Relaxed structures: Os(0001) on MoC(10−11) (tungsten carbide structure)

The metal film is strained to fit the substrate, and the learned potential PET-MAD placed it. DFT then relaxed the substrate's upper half and the film's two nearest planes, with the rest of the film rigid.

The interface (40 C, 40 Mo and 56 Os atoms), relaxed in r2SCAN+rVV10:
136
Lattice="-4.9606 -8.1363 0 9.1352 -2.7121 0 0 0 27.5215" pbc="T T F"
C -3.956 -7.75 5.5
C 0.089 -7.75 5.5
C 4.135 -7.75 5.5
C -0.954 -5.038 5.5
C 3.091 -5.038 5.5
C 7.137 -5.038 5.5
C 2.048 -2.326 5.5
C 6.093 -2.326 5.5
Mo 3.301 -9.629 5.747
Mo -1.789 -6.916 5.747
Mo 2.257 -6.916 5.747
Mo 6.303 -6.916 5.747
Mo 1.213 -4.204 5.747
Mo 5.259 -4.204 5.747
Mo 0.17 -1.492 5.747
Mo 4.215 -1.492 5.747
C -1.738 -8.454 7.317
C 2.307 -8.454 7.317
C -2.782 -5.742 7.317
C 1.264 -5.742 7.317
C 5.309 -5.742 7.317
C 0.22 -3.03 7.317
C 4.266 -3.03 7.317
C 8.312 -3.03 7.317
Mo -3.783 -7.683 7.6
Mo 0.263 -7.683 7.6
Mo 4.309 -7.683 7.6
Mo -0.781 -4.971 7.6
Mo 3.265 -4.971 7.6
Mo 7.311 -4.971 7.6
Mo 2.221 -2.259 7.6
Mo 6.267 -2.259 7.6
C 0.322 -9.217 9.179
C 4.368 -9.217 9.179
C -0.722 -6.505 9.179
C 3.324 -6.505 9.179
C -1.765 -3.793 9.179
C 2.28 -3.793 9.179
C 6.326 -3.793 9.179
C 1.237 -1.081 9.179
Mo -1.692 -8.428 9.498
Mo 2.354 -8.437 9.482
Mo -2.724 -5.728 9.498
Mo 1.303 -5.725 9.488
Mo 5.365 -5.724 9.489
Mo 0.263 -3.011 9.49
Mo 4.312 -3.009 9.482
Mo 8.362 -3.014 9.493
C 2.406 -9.973 11.039
C 1.358 -7.255 11.04
C 4.375 -4.538 11.026
C 3.316 -1.825 11.049
C -2.661 -7.263 11.09
C 5.44 -7.266 11.052
C 0.31 -4.559 11.063
C -0.725 -1.845 11.054
Mo 3.388 -6.488 11.338
Mo 2.337 -3.774 11.341
Mo 0.382 -9.194 11.358
Mo 4.435 -9.19 11.379
Mo -0.653 -6.481 11.431
Mo -1.695 -3.769 11.41
Mo 6.373 -3.762 11.373
Mo 1.289 -1.057 11.406
C 2.443 -5.32 12.831
C 3.442 -8.019 12.877
C 1.313 -2.622 12.895
C 5.417 -2.575 12.897
C -4.668 -7.984 13.019
C 6.395 -5.281 13.017
C -0.579 -8.114 13.085
C -1.599 -5.251 13.051
Mo 2.441 -9.925 13.205
Mo 1.491 -7.258 13.194
Mo 5.424 -7.183 13.225
Mo 0.447 -4.544 13.233
Mo 4.391 -4.539 13.204
Mo 3.402 -1.889 13.202
Mo -0.754 -1.734 13.233
Mo -2.653 -7.23 13.27
Os 0.151 -8.958 15.024
Os -4.579 -7.723 15.198
Os 6.208 -5.332 15.238
Os -1.112 -4.616 15.35
Os 2.813 -8.44 15.434
Os 3.581 -5.938 15.437
Os 0.837 -6.467 15.548
Os 1.692 -3.96 15.52
Os 4.264 -3.372 15.525
Os 6.97 -2.884 15.522
Os 2.387 -1.442 15.523
Os 5.468 -7.992 15.574
Os -1.738 -7.112 15.606
Os -0.198 -2.131 15.6
Os 1.618 -9.484 17.61
Os 4.264 -8.932 17.647
Os 2.39 -6.969 17.636
Os 5.053 -6.388 17.612
Os 3.173 -4.461 17.635
Os 5.808 -3.868 17.648
Os 8.48 -3.294 17.627
Os -1.432 -3.114 17.641
Os -2.934 -8.13 17.678
Os -0.238 -7.569 17.68
Os -2.186 -5.609 17.678
Os 0.48 -5.02 17.66
Os 1.267 -2.505 17.694
Os 3.915 -1.91 17.679
Os 0.113 -9.047 19.801
Os 2.779 -8.466 19.801
Os 5.445 -7.885 19.801
Os -4.455 -7.691 19.801
Os -1.788 -7.11 19.801
Os 0.878 -6.529 19.801
Os 3.544 -5.948 19.801
Os 6.21 -5.366 19.801
Os -1.024 -4.592 19.801
Os 1.643 -4.01 19.801
Os 4.309 -3.429 19.801
Os 6.975 -2.848 19.801
Os -0.259 -2.073 19.801
Os 2.407 -1.492 19.801
Os 1.635 -9.499 21.956
Os 4.302 -8.918 21.956
Os -2.932 -8.143 21.956
Os -0.266 -7.562 21.956
Os 2.4 -6.981 21.956
Os 5.067 -6.4 21.956
Os -2.167 -5.625 21.956
Os 0.499 -5.044 21.956
Os 3.165 -4.462 21.956
Os 5.831 -3.881 21.956
Os 8.497 -3.3 21.956
Os -1.403 -3.106 21.956
Os 1.264 -2.525 21.956
Os 3.93 -1.944 21.956

The substrate's slab alone (40 C and 40 Mo atoms), relaxed in r2SCAN+rVV10:
80
Lattice="-4.9606 -8.1363 0 9.1352 -2.7121 0 0 0 27.5215" pbc="T T F"
C -3.956 -7.75 5.5
C 0.089 -7.75 5.5
C 4.135 -7.75 5.5
C -0.954 -5.038 5.5
C 3.091 -5.038 5.5
C 7.137 -5.038 5.5
C 2.048 -2.326 5.5
C 6.093 -2.326 5.5
Mo 3.301 -9.629 5.747
Mo -1.789 -6.916 5.747
Mo 2.257 -6.916 5.747
Mo 6.303 -6.916 5.747
Mo 1.213 -4.204 5.747
Mo 5.259 -4.204 5.747
Mo 0.17 -1.492 5.747
Mo 4.215 -1.492 5.747
C -1.738 -8.454 7.317
C 2.307 -8.454 7.317
C -2.782 -5.742 7.317
C 1.264 -5.742 7.317
C 5.309 -5.742 7.317
C 0.22 -3.03 7.317
C 4.266 -3.03 7.317
C 8.312 -3.03 7.317
Mo -3.783 -7.683 7.6
Mo 0.263 -7.683 7.6
Mo 4.309 -7.683 7.6
Mo -0.781 -4.971 7.6
Mo 3.265 -4.971 7.6
Mo 7.311 -4.971 7.6
Mo 2.221 -2.259 7.6
Mo 6.267 -2.259 7.6
C 0.322 -9.217 9.179
C 4.368 -9.217 9.179
C -0.722 -6.505 9.179
C 3.324 -6.505 9.179
C -1.765 -3.793 9.179
C 2.28 -3.793 9.179
C 6.326 -3.793 9.179
C 1.237 -1.081 9.179
Mo -1.682 -8.432 9.493
Mo 2.364 -8.432 9.493
Mo -2.726 -5.72 9.493
Mo 1.32 -5.72 9.493
Mo 5.366 -5.72 9.493
Mo 0.276 -3.008 9.493
Mo 4.322 -3.008 9.493
Mo 8.368 -3.008 9.493
C 2.416 -9.968 11.086
C -2.673 -7.256 11.086
C 1.373 -7.256 11.086
C 5.418 -7.256 11.086
C 0.329 -4.544 11.086
C 4.375 -4.544 11.086
C -0.715 -1.832 11.086
C 3.331 -1.832 11.086
Mo 0.386 -9.192 11.363
Mo 4.432 -9.192 11.363
Mo -0.657 -6.48 11.363
Mo 3.389 -6.48 11.363
Mo -1.701 -3.768 11.363
Mo 2.345 -3.768 11.363
Mo 6.391 -3.768 11.363
Mo 1.301 -1.056 11.363
C -4.648 -8.016 12.938
C -0.603 -8.016 12.938
C 3.443 -8.016 12.938
C -1.646 -5.304 12.938
C 2.399 -5.304 12.938
C 6.445 -5.304 12.938
C 1.356 -2.592 12.938
C 5.402 -2.592 12.938
Mo 2.491 -9.939 13.157
Mo -2.598 -7.227 13.157
Mo 1.448 -7.227 13.157
Mo 5.493 -7.227 13.157
Mo 0.404 -4.515 13.157
Mo 4.45 -4.515 13.157
Mo -0.64 -1.803 13.157
Mo 3.406 -1.803 13.157

The strained film alone (56 Os atoms), relaxed in r2SCAN+rVV10:
56
Lattice="-4.9606 -8.1363 0 9.1352 -2.7121 0 0 0 27.5215" pbc="T T F"
Os 0.057 -8.884 15.464
Os 2.724 -8.302 15.464
Os 5.39 -7.721 15.464
Os -4.51 -7.528 15.464
Os -1.844 -6.946 15.464
Os 0.822 -6.365 15.464
Os 3.488 -5.784 15.464
Os 6.155 -5.203 15.464
Os -1.079 -4.428 15.464
Os 1.587 -3.847 15.464
Os 4.253 -3.266 15.464
Os 6.919 -2.684 15.464
Os -0.314 -1.91 15.464
Os 2.352 -1.328 15.464
Os 1.571 -9.33 17.572
Os 4.237 -8.749 17.572
Os -2.997 -7.974 17.572
Os -0.331 -7.393 17.572
Os 2.335 -6.812 17.572
Os 5.002 -6.23 17.572
Os -2.232 -5.456 17.572
Os 0.434 -4.874 17.572
Os 3.1 -4.293 17.572
Os 5.766 -3.712 17.572
Os 8.433 -3.131 17.572
Os -1.467 -2.937 17.572
Os 1.199 -2.356 17.572
Os 3.865 -1.775 17.572
Os 0.062 -8.885 19.736
Os 2.729 -8.303 19.736
Os 5.395 -7.722 19.736
Os -4.505 -7.529 19.736
Os -1.839 -6.947 19.736
Os 0.827 -6.366 19.736
Os 3.494 -5.785 19.736
Os 6.16 -5.204 19.736
Os -1.074 -4.429 19.736
Os 1.592 -3.848 19.736
Os 4.258 -3.267 19.736
Os 6.925 -2.686 19.736
Os -0.309 -1.911 19.736
Os 2.357 -1.33 19.736
Os 1.585 -9.337 21.892
Os 4.251 -8.755 21.892
Os -2.983 -7.981 21.892
Os -0.316 -7.399 21.892
Os 2.35 -6.818 21.892
Os 5.016 -6.237 21.892
Os -2.218 -5.462 21.892
Os 0.449 -4.881 21.892
Os 3.115 -4.3 21.892
Os 5.781 -3.719 21.892
Os 8.447 -3.138 21.892
Os -1.453 -2.944 21.892
Os 1.213 -2.363 21.892
Os 3.879 -1.781 21.892
